Relaxed structures: Aea2 Si2CN4(100) on F-43m CdSe(110)

3 cells of Si2CN4(100) on 4 of CdSe(110), with [01-1] along [1-1-2]; the film is strained by +3.2% and +1.3% in the plane and −1.4% along its normal. The learned potential PET-MAD placed the film on the substrate, for up to three pairs of terminations. DFT then relaxed up to 6 Å on each side of the interface, with the rest of the substrate held and the rest of the film rigid, and the same atoms of each slab alone.

The strained slab of Aea2 Si2CN4(100) alone (21 C, 84 N and 42 Si atoms), relaxed in r2SCAN+rVV10:
147
Lattice="4.3211 6.1109 0 -12.9632 6.1109 0 0 0 30.72" pbc="T T F"
N -8.446 4.283 6.66
N -1.244 6.32 6.66
N -11.327 8.357 6.66
N -5.641 3.706 7.099
N 1.56 5.743 7.099
N -8.522 7.779 7.099
C -4.754 4.546 7.184
Si -0.053 5.356 7.159
C 2.448 6.583 7.184
Si -10.135 7.392 7.158
C -7.634 8.62 7.184
Si -2.933 9.43 7.159
N -0.965 1.242 7.264
N -3.846 5.316 7.264
N -6.727 9.39 7.264
Si 0.343 2.287 7.707
Si -2.537 6.361 7.707
Si -5.418 10.435 7.707
N -0.38 3.874 7.964
N -10.462 5.911 7.964
N -3.26 7.948 7.964
N 0.901 1.732 9.297
N -1.98 5.806 9.297
N -4.861 9.88 9.297
Si -1.313 4.197 9.43
Si -11.396 6.234 9.43
Si -4.194 8.271 9.43
N -2.553 3.049 9.658
N -5.434 7.123 9.658
N -8.314 11.197 9.658
C -3.538 2.391 9.908
C -6.419 6.465 9.908
C -9.3 10.539 9.908
N -7.377 5.766 10.147
N -0.175 7.802 10.147
N -10.257 9.839 10.147
Si 1.224 2.937 10.496
Si -8.858 4.974 10.496
Si -1.657 7.011 10.496
N -0.086 4.084 10.665
N -10.169 6.121 10.665
N -2.967 8.158 10.665
N 1.368 2.058 11.99
N -1.513 6.132 11.99
N -4.393 10.206 11.99
Si -0.219 4.969 12.157
Si -10.302 7.006 12.157
Si -3.1 9.043 12.157
N -5.887 3.608 12.508
N 1.314 5.645 12.508
N -8.768 7.682 12.508
C -5.008 4.431 12.661
C 2.193 6.468 12.661
C -7.889 8.505 12.661
N -1.214 1.132 12.816
N -4.095 5.206 12.816
N -6.976 9.28 12.816
Si 0.096 2.164 13.178
Si -2.785 6.238 13.178
Si -5.666 10.312 13.178
N -0.574 3.763 13.353
N -10.656 5.8 13.353
N -3.454 7.837 13.353
N 0.867 1.729 14.669
N -2.014 5.803 14.669
N -4.895 9.877 14.669
Si -1.347 4.202 14.842
Si -11.43 6.239 14.842
Si -4.228 8.275 14.842
N -2.654 3.165 15.198
N -5.535 7.239 15.198
N -8.416 11.313 15.198
C -3.566 2.391 15.355
C -6.447 6.465 15.355
C -9.328 10.539 15.355
N -7.327 5.647 15.509
N -0.125 7.684 15.509
N -10.207 9.721 15.509
Si 1.222 2.935 15.863
Si -8.86 4.972 15.863
Si -1.659 7.009 15.863
N -0.075 4.095 16.029
N -10.157 6.132 16.029
N -2.955 8.169 16.029
N 1.368 2.058 17.361
N -1.513 6.132 17.361
N -4.393 10.206 17.361
Si -0.219 4.969 17.529
Si -10.302 7.006 17.529
Si -3.1 9.043 17.529
N -5.887 3.608 17.88
N 1.314 5.645 17.88
N -8.768 7.682 17.88
C -5.008 4.431 18.033
C 2.193 6.468 18.033
C -7.889 8.505 18.033
N -1.214 1.132 18.188
N -4.095 5.206 18.188
N -6.976 9.28 18.188
Si 0.096 2.164 18.549
Si -2.785 6.238 18.549
Si -5.666 10.312 18.549
N -0.574 3.763 18.725
N -10.656 5.8 18.725
N -3.454 7.837 18.725
N 0.866 1.721 20.042
N -2.015 5.795 20.042
N -4.895 9.869 20.042
Si -1.364 4.183 20.206
Si -11.447 6.22 20.206
Si -4.245 8.257 20.206
N -2.631 3.076 20.552
N -5.512 7.15 20.552
N -8.393 11.224 20.552
C -3.601 2.395 20.784
C -6.481 6.469 20.784
C -9.362 10.543 20.784
N -7.419 5.745 21.03
N -0.217 7.782 21.03
N -10.3 9.819 21.03
Si 1.173 2.921 21.272
Si -8.909 4.958 21.272
Si -1.707 6.995 21.272
N -0.126 4.082 21.413
N -10.209 6.119 21.413
N -3.007 8.156 21.413
N 1.179 1.943 22.746
N -1.702 6.017 22.746
N -4.582 10.091 22.746
Si -0.46 4.8 23.005
Si -10.543 6.837 23.005
Si -3.341 8.874 23.005
N -6.237 3.656 23.431
N 0.964 5.693 23.431
N -9.118 7.73 23.431
N -1.233 0.728 23.544
Si -0.335 2.133 23.526
C -5.213 4.258 23.491
N -4.114 4.802 23.544
Si -3.216 6.207 23.526
C 1.989 6.295 23.491
C -8.094 8.332 23.491
N -6.995 8.876 23.544
Si -6.097 10.281 23.526
N -0.866 3.564 24.048
N -10.949 5.601 24.048
N -3.747 7.638 24.048
